Relaxed crystal structures

SrLuPt2P2 (P-3m1), relaxed in r2SCAN:
{"group": "P-3m1", "cell": {"a": 4.097, "c": 8.276}, "sites": [["Sr", "1a", 0, 0, 0], ["Lu", "1b", 0, 0, 0.5], ["Pt", "2d", "1/3", "2/3", 0.2805], ["P", "2d", "1/3", "2/3", 0.7353]]}

SrMg4P (Cmcm), relaxed in r2SCAN:
{"group": "Cmcm", "cell": {"a": 4.342, "b": 29.625, "c": 4.347}, "sites": [["Sr", "4c", 0, 0.2916, 0.25], ["P", "4c", 0, 0.1827, 0.25], ["Mg", "4c", 0, 0.0374, 0.25], ["Mg", "4c", 0, 0.4588, 0.25], ["Mg", "4c", 0, 0.8828, 0.25], ["Mg", "4c", 0, 0.6172, 0.25]]}

SrIn4P (Cmcm), relaxed in r2SCAN:
{"group": "Cmcm", "cell": {"a": 4.363, "b": 35.546, "c": 4.34}, "sites": [["Sr", "4c", 0, 0.7086, 0.25], ["P", "4c", 0, 0.7953, 0.25], ["In", "4c", 0, 0.0337, 0.25], ["In", "4c", 0, 0.4595, 0.25], ["In", "4c", 0, 0.8652, 0.25], ["In", "4c", 0, 0.6047, 0.25]]}

SrMg6P2 (P4/mmm), relaxed in r2SCAN:
{"group": "P4/mmm", "cell": {"a": 4.227, "c": 11.284}, "sites": [["Sr", "1a", 0, 0, 0], ["P", "2h", 0.5, 0.5, 0.1494], ["Mg", "4i", 0, 0.5, 0.2865], ["Mg", "1b", 0, 0, 0.5], ["Mg", "1d", 0.5, 0.5, 0.5]]}

LiSr2Mg7P2 (P4/nmm), relaxed in r2SCAN:
{"group": "P4/nmm", "origin": 2, "cell": {"a": 4.366, "c": 28.625}, "sites": [["Li", "2a", 0.75, 0.25, 0], ["P", "2c", 0.25, 0.25, 0.0518], ["Sr", "2c", 0.25, 0.25, 0.9236], ["Sr", "2c", 0.25, 0.25, 0.1619], ["P", "2c", 0.25, 0.25, 0.8111], ["Mg", "4f", 0.75, 0.25, 0.257], ["Mg", "2c", 0.25, 0.25, 0.3357], ["Mg", "2c", 0.25, 0.25, 0.6607], ["Mg", "4f", 0.75, 0.25, 0.4188], ["Mg", "2c", 0.25, 0.25, 0.4998]]}

Li2SrMg2P (Cmcm), relaxed in r2SCAN:
{"group": "Cmcm", "cell": {"a": 4.298, "b": 28.565, "c": 4.303}, "sites": [["Sr", "4c", 0, 0.2928, 0.25], ["P", "4c", 0, 0.1797, 0.25], ["Mg", "4c", 0, 0.0406, 0.25], ["Mg", "4c", 0, 0.457, 0.25], ["Li", "4c", 0, 0.8766, 0.25], ["Li", "4c", 0, 0.624, 0.25]]}

Li2SrMg5P2 (P4/nmm), relaxed in r2SCAN:
{"group": "P4/nmm", "origin": 2, "cell": {"a": 4.326, "c": 22.609}, "sites": [["Sr", "2c", 0.25, 0.25, 0.9462], ["P", "2c", 0.25, 0.25, 0.0869], ["Li", "4f", 0.75, 0.25, 0.157], ["P", "2c", 0.25, 0.25, 0.7772], ["Mg", "4f", 0.75, 0.25, 0.2903], ["Mg", "2c", 0.25, 0.25, 0.3939], ["Mg", "2c", 0.25, 0.25, 0.6018], ["Mg", "2b", 0.75, 0.25, 0.5]]}

Li5Sr4Mg11P4 (P4/nmm), relaxed in r2SCAN:
{"group": "P4/nmm", "origin": 2, "cell": {"a": 4.39, "c": 55.135}, "sites": [["Li", "2a", 0.75, 0.25, 0], ["Li", "4f", 0.75, 0.25, 0.1234], ["Li", "4f", 0.75, 0.25, 0.2495], ["P", "2c", 0.25, 0.25, 0.0267], ["P", "2c", 0.25, 0.25, 0.9033], ["P", "2c", 0.25, 0.25, 0.1501], ["P", "2c", 0.25, 0.25, 0.7791], ["Sr", "2c", 0.25, 0.25, 0.9604], ["Sr", "2c", 0.25, 0.25, 0.0838], ["Sr", "2c", 0.25, 0.25, 0.8369], ["Sr", "2c", 0.25, 0.25, 0.2071], ["Mg", "2c", 0.25, 0.25, 0.29], ["Mg", "2c", 0.25, 0.25, 0.7092], ["Mg", "4f", 0.75, 0.25, 0.3323], ["Mg", "2c", 0.25, 0.25, 0.3744], ["Mg", "2c", 0.25, 0.25, 0.626], ["Mg", "4f", 0.75, 0.25, 0.4162], ["Mg", "2c", 0.25, 0.25, 0.4579], ["Mg", "2c", 0.25, 0.25, 0.5419], ["Mg", "2b", 0.75, 0.25, 0.5]]}

LiSrP (P4/nmm), relaxed in r2SCAN:
{"group": "P4/nmm", "origin": 2, "cell": {"a": 4.371, "c": 6.831}, "sites": [["Li", "2a", 0.75, 0.25, 0], ["P", "2c", 0.25, 0.25, 0.217], ["Sr", "2c", 0.25, 0.25, 0.6784]]}

Li4Sr3Mg13P4 (P4/nmm), relaxed in r2SCAN:
{"group": "P4/nmm", "origin": 2, "cell": {"a": 4.379, "c": 54.555}, "sites": [["Li", "4f", 0.75, 0.25, 0.0625], ["Li", "4f", 0.75, 0.25, 0.1895], ["P", "2c", 0.25, 0.25, 0.0354], ["P", "2c", 0.25, 0.25, 0.9104], ["P", "2c", 0.25, 0.25, 0.1607], ["P", "2c", 0.25, 0.25, 0.7833], ["Sr", "2c", 0.25, 0.25, 0.9777], ["Sr", "2c", 0.25, 0.25, 0.1027], ["Sr", "2c", 0.25, 0.25, 0.8528], ["Mg", "4f", 0.75, 0.25, 0.2444], ["Mg", "2c", 0.25, 0.25, 0.2869], ["Mg", "2c", 0.25, 0.25, 0.7111], ["Mg", "4f", 0.75, 0.25, 0.3304], ["Mg", "2c", 0.25, 0.25, 0.3729], ["Mg", "2c", 0.25, 0.25, 0.6273], ["Mg", "4f", 0.75, 0.25, 0.4152], ["Mg", "2c", 0.25, 0.25, 0.4576], ["Mg", "2c", 0.25, 0.25, 0.5425], ["Mg", "2b", 0.75, 0.25, 0.5]]}

LiSr2Mg7P2 (P4/nmm), relaxed in PBEsol:
{"group": "P4/nmm", "origin": 2, "cell": {"a": 4.34, "c": 28.47}, "sites": [["Li", "2a", 0.75, 0.25, 0], ["P", "2c", 0.25, 0.25, 0.0514], ["Sr", "2c", 0.25, 0.25, 0.9241], ["Sr", "2c", 0.25, 0.25, 0.1602], ["P", "2c", 0.25, 0.25, 0.8125], ["Mg", "4f", 0.75, 0.25, 0.2549], ["Mg", "2c", 0.25, 0.25, 0.3345], ["Mg", "2c", 0.25, 0.25, 0.6621], ["Mg", "4f", 0.75, 0.25, 0.4182], ["Mg", "2c", 0.25, 0.25, 0.4998]]}
